Relaxed crystal structures

LiMnI3 (R3c), relaxed in r2SCAN+U+rVV10:
{"group": "R3c", "cell": {"a": 7.285, "c": 20.079}, "sites": [["Li", "6a", 0, 0, 0.31], ["Mn", "6a", 0, 0, -0.0068], ["I", "18b", 0.0151, 0.3439, 0.0693]]}

MnAlI5 (C2/c), relaxed in r2SCAN+U+rVV10:
{"group": "C2/c", "cell": {"a": 9.517, "b": 12.514, "c": 10.235, "beta": 113.05}, "sites": [["Mn", "4b", 0, 0.5, 0], ["Al", "4e", 0, 0.1887, 0.25], ["I", "8f", 0.18, 0.0712, 0.451], ["I", "8f", 0.1514, 0.2997, 0.1413], ["I", "4e", 0, 0.5904, 0.25]]}

MnI2 (Pbcn), relaxed in r2SCAN+U+rVV10:
{"group": "Pbcn", "cell": {"a": 6.642, "b": 8.263, "c": 7.206}, "sites": [["Mn", "4c", 0, 0.1308, 0.25], ["I", "8d", 0.2536, 0.3823, 0.4229]]}

MnI2 (Pnma), relaxed in r2SCAN+U+rVV10:
{"group": "Pnma", "cell": {"a": 14.31, "b": 4.176, "c": 6.768}, "sites": [["Mn", "4c", 0.1258, 0.25, 0.002], ["I", "4c", 0.7942, 0.25, 0.2403], ["I", "4c", 0.957, 0.25, 0.7569]]}

MnI2 (Pnnm), relaxed in HSE06:
{"group": "Pnnm", "cell": {"a": 6.76, "b": 7.201, "c": 4.222}, "sites": [["Mn", "2a", 0, 0, 0], ["I", "4g", 0.2699, 0.3388, 0]]}

MnI2 (P-3m1), relaxed in HSE06:
{"group": "P-3m1", "cell": {"a": 4.181, "c": 7.543}, "sites": [["Mn", "1a", 0, 0, 0], ["I", "2d", "1/3", "2/3", 0.2184]]}
